Relaxed surfaces of Sr2As6In5La (P3m1)

Miller indices refer to the conventional cell with roughly a = 4.3 Å, c = 25.0 Å. A slab's termination, or an adsorbate's site, needn't be the most stable one. Unless it was free, the lattice is the bulk crystal's, which may come from another functional.

A (11-20) slab with O added as an adsorbate (As24In20La4OSr8), relaxed in RPBE with the first 28 atoms held:
57
Lattice="7.593 0 0 0 25.7911 0 0 0 22.2157" pbc="T T F"
As 6.278 15.153 6.238
As 6.1 1.867 6.544
As 6.145 7.438 6.538
As 1.387 11.34 6.509
As 4.042 20.277 6.529
As 1.261 23.704 6.495
Sr 3.759 9.311 6.738
Sr 3.673 25.71 6.713
La 6.505 22.087 6.757
In 1.871 18.853 6.944
In 1.021 16.105 7.004
In 0.69 6.046 7.142
In 6.812 12.715 7.066
In 0.66 3.193 7.151
In 4.949 3.181 8.62
In 4.966 6.09 8.612
Sr 7.574 9.332 8.626
In 2.57 12.421 8.643
In 5.215 16.086 8.603
In 5.217 18.96 8.595
La 2.596 22.16 8.619
Sr 7.571 25.664 8.643
As 5.123 11.39 8.734
As 5.117 23.755 8.691
As 2.438 1.998 8.78
As 2.46 7.328 8.762
As 0.155 20.133 8.756
As 2.666 15.1 8.861
As 6.281 2.011 10.94
As 6.276 7.341 10.948
As 6.463 15.092 10.854
As 3.964 20.09 10.888
As 1.331 11.392 10.985
As 1.31 23.775 11.041
Sr 3.747 25.722 10.965
In 1.203 3.205 11.103
In 1.192 6.109 11.114
Sr 3.789 9.347 11.087
In 6.369 12.421 11.075
In 1.415 16.082 11.106
In 1.442 18.946 11.067
La 6.315 22.236 11.262
In 4.543 3.241 12.562
In 4.516 6.085 12.588
In 3.026 12.729 12.646
In 4.826 16.106 12.709
In 5.702 18.845 12.721
Sr 0.02 0.008 12.993
Sr 7.567 9.332 12.98
La 2.782 22.092 12.973
As 2.408 1.902 13.177
As 2.364 7.452 13.188
As 5.185 11.339 13.21
As 0.305 20.224 13.156
O 5.045 22.205 13.208
As 2.486 15.163 13.475
As 4.928 24.131 13.51

A (11-20) slab with O added as an adsorbate (As24In20La4OSr8), relaxed in RPBE with the first 28 atoms held:
57
Lattice="7.593 0 0 0 25.7911 0 0 0 22.2157" pbc="T T F"
As 6.278 15.153 6.238
As 6.1 1.867 6.544
As 6.145 7.438 6.538
As 1.387 11.34 6.509
As 4.042 20.277 6.529
As 1.261 23.704 6.495
Sr 3.759 9.311 6.738
Sr 3.673 25.71 6.713
La 6.505 22.087 6.757
In 1.871 18.853 6.944
In 1.021 16.105 7.004
In 0.69 6.046 7.142
In 6.812 12.715 7.066
In 0.66 3.193 7.151
In 4.949 3.181 8.62
In 4.966 6.09 8.612
Sr 7.574 9.332 8.626
In 2.57 12.421 8.643
In 5.215 16.086 8.603
In 5.217 18.96 8.595
La 2.596 22.16 8.619
Sr 7.571 25.664 8.643
As 5.123 11.39 8.734
As 5.117 23.755 8.691
As 2.438 1.998 8.78
As 2.46 7.328 8.762
As 0.155 20.133 8.756
As 2.666 15.1 8.861
As 6.239 1.956 10.942
As 6.258 7.365 10.942
As 6.46 15.106 10.858
As 1.27 23.738 10.942
As 1.324 11.406 10.984
As 3.944 20.146 10.952
La 6.41 22.083 10.979
In 1.15 3.195 11.056
In 1.156 6.098 11.097
Sr 3.773 9.344 11.09
In 6.362 12.428 11.072
In 1.413 16.094 11.106
In 1.423 18.969 11.135
Sr 3.814 25.531 11.367
In 4.499 3.236 12.512
In 4.495 6.077 12.554
In 3.019 12.735 12.644
In 4.821 16.119 12.712
In 5.652 18.875 12.763
Sr 7.557 9.324 12.979
La 2.719 22.185 13.012
Sr 0.045 25.77 12.985
As 2.325 1.992 13.18
As 2.344 7.439 13.174
As 5.179 11.353 13.209
As 0.224 20.302 13.179
As 2.481 15.174 13.473
As 5.371 23.535 13.495
O 3.538 24.166 13.475

A (11-20) slab with O added as an adsorbate (As24In20La4OSr8, net moment 1.2 μB), relaxed in RPBE with the first 28 atoms held:
57
Lattice="7.593 0 0 0 25.7911 0 0 0 22.2157" pbc="T T F"
As 6.278 15.153 6.238
As 6.1 1.867 6.544
As 6.145 7.438 6.538
As 1.387 11.34 6.509
As 4.042 20.277 6.529
As 1.261 23.704 6.495
Sr 3.759 9.311 6.738
Sr 3.673 25.71 6.713
La 6.505 22.087 6.757
In 1.871 18.853 6.944
In 1.021 16.105 7.004
In 0.69 6.046 7.142
In 6.812 12.715 7.066
In 0.66 3.193 7.151
In 4.949 3.181 8.62
In 4.966 6.09 8.612
Sr 7.574 9.332 8.626
In 2.57 12.421 8.643
In 5.215 16.086 8.603
In 5.217 18.96 8.595
La 2.596 22.16 8.619
Sr 7.571 25.664 8.643
As 5.123 11.39 8.734
As 5.117 23.755 8.691
As 2.438 1.998 8.78
As 2.46 7.328 8.762
As 0.155 20.133 8.756
As 2.666 15.1 8.861
As 6.259 2.005 10.911
As 6.256 7.335 10.939
As 6.449 15.091 10.855
As 3.928 20.146 10.867
As 1.32 11.371 10.968
As 1.314 23.756 10.969
Sr 3.77 25.696 11.038
In 1.153 3.184 11.071
In 1.172 6.104 11.099
Sr 3.781 9.34 11.073
In 6.366 12.418 11.071
In 1.4 16.104 11.109
In 1.423 18.996 11.108
La 6.38 22.121 11.053
In 4.531 3.206 12.529
In 4.51 6.061 12.599
In 3.007 12.703 12.64
In 5.534 18.851 12.631
In 4.778 16.099 12.691
Sr 7.553 9.313 12.986
As 2.345 1.961 13.141
As 5.003 23.742 13.146
As 2.357 7.449 13.168
As 5.178 11.327 13.2
As 0.13 20.175 13.159
Sr 0.039 25.529 13.365
As 2.455 15.127 13.467
La 2.219 22.51 13.679
O 1.182 23.946 14.579

A (11-20) slab with O added as an adsorbate (As24In20La4OSr8), relaxed in RPBE with the first 28 atoms held:
57
Lattice="7.593 0 0 0 25.7911 0 0 0 22.2157" pbc="T T F"
As 6.278 15.153 6.238
As 6.1 1.867 6.544
As 6.145 7.438 6.538
As 1.387 11.34 6.509
As 4.042 20.277 6.529
As 1.261 23.704 6.495
Sr 3.759 9.311 6.738
Sr 3.673 25.71 6.713
La 6.505 22.087 6.757
In 1.871 18.853 6.944
In 1.021 16.105 7.004
In 0.69 6.046 7.142
In 6.812 12.715 7.066
In 0.66 3.193 7.151
In 4.949 3.181 8.62
In 4.966 6.09 8.612
Sr 7.574 9.332 8.626
In 2.57 12.421 8.643
In 5.215 16.086 8.603
In 5.217 18.96 8.595
La 2.596 22.16 8.619
Sr 7.571 25.664 8.643
As 5.123 11.39 8.734
As 5.117 23.755 8.691
As 2.438 1.998 8.78
As 2.46 7.328 8.762
As 0.155 20.133 8.756
As 2.666 15.1 8.861
As 6.207 1.9 10.904
In 1.155 5.966 10.949
As 1.309 11.456 10.94
As 6.444 15.131 10.862
As 6.326 7.392 10.965
In 6.341 12.457 11.044
As 3.949 20.131 10.958
As 1.314 23.739 11.028
In 1.098 3.095 11.051
In 1.404 16.103 11.096
In 1.415 18.969 11.115
La 6.384 22.154 11.094
Sr 3.758 25.636 11.082
Sr 3.667 9.296 11.318
In 4.465 3.145 12.531
In 4.665 5.973 12.471
In 2.985 12.778 12.621
In 4.791 16.121 12.72
In 5.662 18.857 12.779
Sr 7.579 9.463 13.039
La 2.703 22.069 12.962
Sr 7.464 25.676 13.008
O 2.204 8.749 13.138
As 2.279 1.882 13.167
As 5.162 11.441 13.212
As 0.242 20.276 13.19
As 5.051 23.687 13.233
As 2.303 6.923 13.353
As 2.443 15.199 13.481

A (11-20) slab with O added as an adsorbate (As24In20La4OSr8, net moment 1 μB), relaxed in RPBE with the first 28 atoms held:
57
Lattice="7.593 0 0 0 25.7911 0 0 0 22.2157" pbc="T T F"
As 6.278 15.153 6.238
As 6.1 1.867 6.544
As 6.145 7.438 6.538
As 1.387 11.34 6.509
As 4.042 20.277 6.529
As 1.261 23.704 6.495
Sr 3.759 9.311 6.738
Sr 3.673 25.71 6.713
La 6.505 22.087 6.757
In 1.871 18.853 6.944
In 1.021 16.105 7.004
In 0.69 6.046 7.142
In 6.812 12.715 7.066
In 0.66 3.193 7.151
In 4.949 3.181 8.62
In 4.966 6.09 8.612
Sr 7.574 9.332 8.626
In 2.57 12.421 8.643
In 5.215 16.086 8.603
In 5.217 18.96 8.595
La 2.596 22.16 8.619
Sr 7.571 25.664 8.643
As 5.123 11.39 8.734
As 5.117 23.755 8.691
As 2.438 1.998 8.78
As 2.46 7.328 8.762
As 0.155 20.133 8.756
As 2.666 15.1 8.861
As 3.927 20.104 10.812
As 6.25 2.011 10.918
As 6.254 7.328 10.945
As 6.417 15.152 10.884
As 1.316 11.401 10.97
La 6.432 22.1 11.037
As 1.356 23.716 11.04
In 1.165 3.186 11.095
In 1.17 6.105 11.109
Sr 3.779 9.368 11.075
In 6.366 12.47 11.079
In 1.38 16.112 11.11
In 1.372 19.009 11.113
Sr 3.781 25.628 11.057
In 4.492 3.203 12.552
In 4.489 6.061 12.577
In 3.026 12.762 12.623
In 4.791 16.281 12.72
Sr 7.553 9.351 12.977
Sr 7.551 25.681 12.973
In 5.325 19.069 13.114
As 2.342 1.884 13.158
As 2.351 7.456 13.169
As 5.171 11.34 13.187
As 0.117 20.248 13.163
As 5.111 23.762 13.215
As 2.473 15.177 13.441
La 2.912 21.629 13.446
O 4.032 20.184 14.353

A (11-20) slab with OH added as an adsorbate (As24HIn20La4OSr8), relaxed in RPBE with the first 28 atoms held:
58
Lattice="7.593 0 0 0 25.7911 0 0 0 22.2157" pbc="T T F"
As 6.278 15.153 6.238
As 6.1 1.867 6.544
As 6.145 7.438 6.538
As 1.387 11.34 6.509
As 4.042 20.277 6.529
As 1.261 23.704 6.495
Sr 3.759 9.311 6.738
Sr 3.673 25.71 6.713
La 6.505 22.087 6.757
In 1.871 18.853 6.944
In 1.021 16.105 7.004
In 0.69 6.046 7.142
In 6.812 12.715 7.066
In 0.66 3.193 7.151
In 4.949 3.181 8.62
In 4.966 6.09 8.612
Sr 7.574 9.332 8.626
In 2.57 12.421 8.643
In 5.215 16.086 8.603
In 5.217 18.96 8.595
La 2.596 22.16 8.619
Sr 7.571 25.664 8.643
As 5.123 11.39 8.734
As 5.117 23.755 8.691
As 2.438 1.998 8.78
As 2.46 7.328 8.762
As 0.155 20.133 8.756
As 2.666 15.1 8.861
As 6.266 1.994 10.929
As 6.259 7.326 10.943
As 6.46 15.098 10.855
As 3.927 20.162 10.927
As 1.298 23.771 10.916
As 1.327 11.378 10.973
In 1.159 3.166 11.086
In 1.175 6.092 11.106
Sr 3.785 9.335 11.076
In 6.371 12.423 11.069
In 1.41 16.109 11.108
In 1.424 18.996 11.12
La 6.356 22.162 11.078
Sr 3.808 25.656 11.066
In 4.524 3.185 12.545
In 4.507 6.045 12.594
In 3.019 12.717 12.637
In 4.803 16.124 12.694
In 5.604 18.877 12.675
Sr 7.557 9.312 12.983
As 2.343 1.926 13.159
As 2.361 7.444 13.17
As 5.183 11.33 13.197
As 0.195 20.239 13.17
La 2.511 22.374 13.226
As 5.091 23.73 13.19
Sr 0.071 25.459 13.307
As 2.478 15.146 13.465
O 1.596 24.005 14.591
H 2.304 24.496 15.044

A (11-20) slab with OH added as an adsorbate (As24HIn20La4OSr8), relaxed in RPBE with the first 28 atoms held:
58
Lattice="7.593 0 0 0 25.7911 0 0 0 22.2157" pbc="T T F"
As 6.278 15.153 6.238
As 6.1 1.867 6.544
As 6.145 7.438 6.538
As 1.387 11.34 6.509
As 4.042 20.277 6.529
As 1.261 23.704 6.495
Sr 3.759 9.311 6.738
Sr 3.673 25.71 6.713
La 6.505 22.087 6.757
In 1.871 18.853 6.944
In 1.021 16.105 7.004
In 0.69 6.046 7.142
In 6.812 12.715 7.066
In 0.66 3.193 7.151
In 4.949 3.181 8.62
In 4.966 6.09 8.612
Sr 7.574 9.332 8.626
In 2.57 12.421 8.643
In 5.215 16.086 8.603
In 5.217 18.96 8.595
La 2.596 22.16 8.619
Sr 7.571 25.664 8.643
As 5.123 11.39 8.734
As 5.117 23.755 8.691
As 2.438 1.998 8.78
As 2.46 7.328 8.762
As 0.155 20.133 8.756
As 2.666 15.1 8.861
As 3.931 20.111 10.836
As 6.244 2.005 10.926
As 6.255 7.326 10.947
As 6.415 15.153 10.894
As 1.319 11.404 10.975
As 1.36 23.713 11.042
In 1.157 3.174 11.096
In 1.172 6.098 11.106
Sr 3.778 9.356 11.077
In 6.366 12.471 11.08
In 1.386 16.094 11.107
In 1.381 18.977 11.114
La 6.445 22.143 11.071
Sr 3.783 25.611 11.079
In 4.482 3.188 12.561
In 4.485 6.049 12.571
In 3.032 12.757 12.624
In 4.788 16.268 12.737
Sr 7.556 9.34 12.974
In 5.391 19.066 13.012
Sr 7.522 25.654 12.999
La 2.839 21.851 13.117
As 2.324 1.88 13.17
As 2.351 7.452 13.169
As 5.176 11.337 13.19
As 0.189 20.238 13.172
As 5.106 23.739 13.206
As 2.472 15.173 13.453
O 4.179 20.324 14.435
H 4.844 20.781 14.98

A (11-20) slab with OH added as an adsorbate (As24HIn20La4OSr8), relaxed in RPBE with the first 28 atoms held:
58
Lattice="7.593 0 0 0 25.7911 0 0 0 22.2157" pbc="T T F"
As 6.278 15.153 6.238
As 6.1 1.867 6.544
As 6.145 7.438 6.538
As 1.387 11.34 6.509
As 4.042 20.277 6.529
As 1.261 23.704 6.495
Sr 3.759 9.311 6.738
Sr 3.673 25.71 6.713
La 6.505 22.087 6.757
In 1.871 18.853 6.944
In 1.021 16.105 7.004
In 0.69 6.046 7.142
In 6.812 12.715 7.066
In 0.66 3.193 7.151
In 4.949 3.181 8.62
In 4.966 6.09 8.612
Sr 7.574 9.332 8.626
In 2.57 12.421 8.643
In 5.215 16.086 8.603
In 5.217 18.96 8.595
La 2.596 22.16 8.619
Sr 7.571 25.664 8.643
As 5.123 11.39 8.734
As 5.117 23.755 8.691
As 2.438 1.998 8.78
As 2.46 7.328 8.762
As 0.155 20.133 8.756
As 2.666 15.1 8.861
As 6.479 15.069 10.832
As 6.227 7.247 10.851
As 6.218 2.061 10.952
As 1.331 11.346 10.959
As 3.956 20.151 10.96
As 1.326 23.79 11.023
In 1.155 3.201 11.086
In 1.184 6.134 11.088
Sr 3.748 9.291 11.091
In 6.399 12.366 11.081
In 1.417 16.079 11.114
In 1.431 18.963 11.126
La 6.397 22.186 11.096
Sr 3.786 25.721 11.066
In 3.005 12.676 12.602
In 4.506 3.333 12.662
In 4.826 16.076 12.667
In 5.68 18.837 12.75
In 4.723 6.199 12.92
La 2.711 22.12 12.958
Sr 7.478 25.774 12.997
As 2.341 1.922 13.157
As 2.359 7.384 13.152
As 5.184 11.332 13.193
As 0.247 20.29 13.179
As 5.064 23.747 13.212
Sr 7.263 8.858 13.364
As 2.5 15.13 13.453
O 5.894 7.261 14.487
H 5.344 7.329 15.281
